Relaxed surfaces of SmEr3S6 (P21/m)

Miller indices refer to the conventional cell with roughly a = 11.0 Å, b = 3.9 Å, c = 11.2 Å, beta = 108.9°. A slab's termination, or an adsorbate's site, needn't be the most stable one. Unless it was free, the lattice is the bulk crystal's, which may come from another functional.

A (30-1) slab (18 Er, 36 S and 6 Sm atoms), relaxed in r2SCAN:
60
Lattice="3.932 0 0 0 31.8706 0 0 0 25.9863" pbc="T T F"
S 2.949 8.539 7.789
S 0.983 4.719 7.878
S 2.949 20.871 8.186
S 2.949 1.042 8.267
S 2.949 13.3 8.466
S 2.949 17 8.508
Er 0.983 15.101 8.866
Er 0.983 7.185 8.956
Er 2.949 3.626 9.172
Sm 0.983 19.224 9.241
Er 2.949 10.699 9.319
S 0.983 29.104 9.473
S 0.983 25.357 9.623
Er 0.983 0.094 9.661
Er 2.949 27.392 9.712
Sm 2.949 23.085 9.774
S 0.983 9.497 10.519
S 2.949 6.015 10.639
S 0.983 2.469 10.988
S 0.983 21.569 10.987
S 0.983 15.326 11.525
S 2.949 18.773 11.462
S 2.949 31.365 11.646
S 2.949 11.954 11.748
S 2.949 27.533 12.285
S 2.949 23.9 12.477
Er 0.983 25.601 12.798
Sm 0.983 29.789 12.944
Sm 2.949 2.081 13.043
Er 0.983 10.69 12.979
Er 2.949 14.229 13.03
Er 0.983 17.641 12.956
Er 2.949 21.181 13.008
Er 2.949 6.269 13.189
S 0.983 7.97 13.509
S 0.983 4.338 13.701
S 0.983 19.917 14.238
S 0.983 0.506 14.341
S 0.983 13.097 14.524
S 2.949 16.544 14.461
S 2.949 10.301 14.999
S 2.949 29.402 14.998
S 0.983 25.856 15.347
S 2.949 22.374 15.467
Sm 0.983 8.785 16.212
Er 0.983 4.479 16.274
Er 2.949 31.776 16.326
S 2.949 6.513 16.363
S 2.949 2.767 16.513
Sm 2.949 12.646 16.745
Er 0.983 21.172 16.668
Er 0.983 28.245 16.814
Er 2.949 24.686 17.03
Er 2.949 16.769 17.121
S 0.983 14.871 17.478
S 0.983 18.571 17.52
S 0.983 30.828 17.719
S 0.983 10.999 17.8
S 2.949 27.151 18.108
S 0.983 23.332 18.198

A (10-1) slab (12 Er, 24 S and 4 Sm atoms), relaxed in r2SCAN with the first 20 atoms held:
40
Lattice="3.932 0 0 0 12.9112 0 0 0 32.0865" pbc="T T F"
S 0.983 3.214 12.132
Er 2.949 10.939 12.113
S 0.983 9.187 12.51
Er 2.949 4.919 13.043
S 2.949 0.459 13.243
S 0.983 6.222 14.205
Er 0.983 1.762 14.406
S 2.949 10.405 14.939
S 2.949 3.466 15.317
Er 0.983 8.653 15.336
S 0.983 0.475 16.751
Sm 0.983 5.089 16.915
S 2.949 7.158 16.856
Er 2.949 11.633 17.278
S 0.983 9.829 17.915
S 2.949 3.533 18.555
Er 0.983 1.728 19.192
S 0.983 6.204 19.613
Sm 2.949 8.272 19.554
S 2.949 12.886 19.719
S 0.983 6.667 7.711
S 2.949 0.337 7.774
Sm 0.983 11.597 8.312
Er 2.949 5.061 8.422
S 0.983 3.213 8.877
S 2.949 9.737 9.385
Er 0.983 7.955 10.063
Sm 2.949 1.7 10.432
S 2.949 6.265 10.746
S 0.983 12.519 10.768
Er 2.949 4.807 21.072
S 0.983 9.93 21.158
S 0.983 3.086 21.432
S 2.949 7.079 22.287
Er 2.949 11.619 22.279
S 0.983 0.053 23.379
Er 0.983 8.553 23.361
Er 0.983 2.568 23.925
S 2.949 4.07 24.322
S 2.949 9.942 24.348

A (10-3) slab (18 Er, 36 S and 6 Sm atoms), relaxed in r2SCAN with the first 22 atoms held:
60
Lattice="3.932 0 0 0 31.1325 0 0 0 27.0654" pbc="T T F"
S 2.949 29.172 11.471
S 0.983 12.483 11.853
S 0.983 0.929 12.162
S 0.983 15.883 12.19
S 0.983 19.64 12.509
S 2.949 4.197 12.727
Er 2.949 17.54 12.882
S 0.983 23.578 13.226
Er 0.983 29.56 13.173
Er 0.983 5.931 13.313
Sm 0.983 9.99 13.405
Sm 2.949 21.36 13.66
S 2.949 7.772 13.84
Er 2.949 25.418 13.752
Er 2.949 1.79 13.892
Er 0.983 13.81 14.184
S 0.983 27.153 14.339
S 2.949 11.71 14.556
S 2.949 15.467 14.875
S 2.949 30.421 14.903
S 2.949 18.866 15.212
S 0.983 2.178 15.594
S 2.949 7.056 8.181
S 0.983 26.263 8.383
S 0.983 10.987 8.481
S 0.983 30.021 8.742
S 2.949 14.553 8.927
Er 0.983 8.423 9.243
Er 2.949 27.926 9.164
S 0.983 2.861 9.37
Er 0.983 16.016 9.603
S 2.949 18.17 9.689
Er 2.949 4.808 9.871
Sm 0.983 20.207 9.949
Sm 2.949 0.618 9.957
Er 2.949 11.883 9.954
S 2.949 22.158 10.024
Er 0.983 24.458 10.32
S 0.983 6.33 10.818
S 2.949 25.894 11.131
S 2.949 9.582 11.286
S 0.983 21.767 15.779
S 0.983 5.456 15.935
S 2.949 25.019 16.247
Er 2.949 6.892 16.745
S 0.983 9.191 17.042
Sm 2.949 11.143 17.117
Er 0.983 19.467 17.112
Sm 0.983 30.731 17.108
Er 0.983 26.542 17.195
S 0.983 13.18 17.377
Er 2.949 15.334 17.463
S 2.949 28.489 17.695
Er 2.949 22.927 17.823
Er 0.983 3.424 17.901
S 0.983 16.797 18.139
S 2.949 1.328 18.323
S 2.949 20.363 18.585
S 2.949 5.087 18.682
S 0.983 24.293 18.884

A (20-1) slab (12 Er, 24 S and 4 Sm atoms), relaxed in r2SCAN with the first 18 atoms held:
40
Lattice="3.932 0 0 0 21.5688 0 0 0 25.1936" pbc="T T F"
S 2.949 2.102 10.665
Er 2.949 20.989 10.655
S 0.983 12.567 10.99
S 2.949 9.698 11.145
Er 0.983 3.772 11.176
S 2.949 5.701 11.291
S 2.949 16.098 11.35
S 0.983 19.564 11.748
Sm 0.983 7.843 12.064
Sm 2.949 11.839 13.13
S 2.949 0.118 13.446
S 0.983 3.584 13.844
S 0.983 13.981 13.903
S 0.983 9.984 14.048
Er 2.949 15.91 14.018
S 2.949 7.115 14.204
S 0.983 17.58 14.529
Er 0.983 20.261 14.538
Sm 2.949 2.092 8.021
S 2.949 11.719 8.012
S 0.983 4.281 8.224
S 0.983 0.381 8.329
S 0.983 15.325 8.357
Er 2.949 6.18 8.747
S 0.983 7.853 8.788
S 2.949 18.971 8.891
Er 0.983 10.616 9.258
Er 2.949 14.07 9.469
Er 0.983 17.553 9.89
Er 2.949 2.129 15.304
Er 0.983 5.612 15.725
Er 2.949 9.066 15.935
S 0.983 0.711 16.302
S 2.949 11.829 16.405
Er 0.983 13.502 16.447
S 2.949 4.357 16.836
S 2.949 19.301 16.864
S 2.949 15.401 16.97
S 0.983 7.963 17.182
Sm 0.983 17.59 17.172
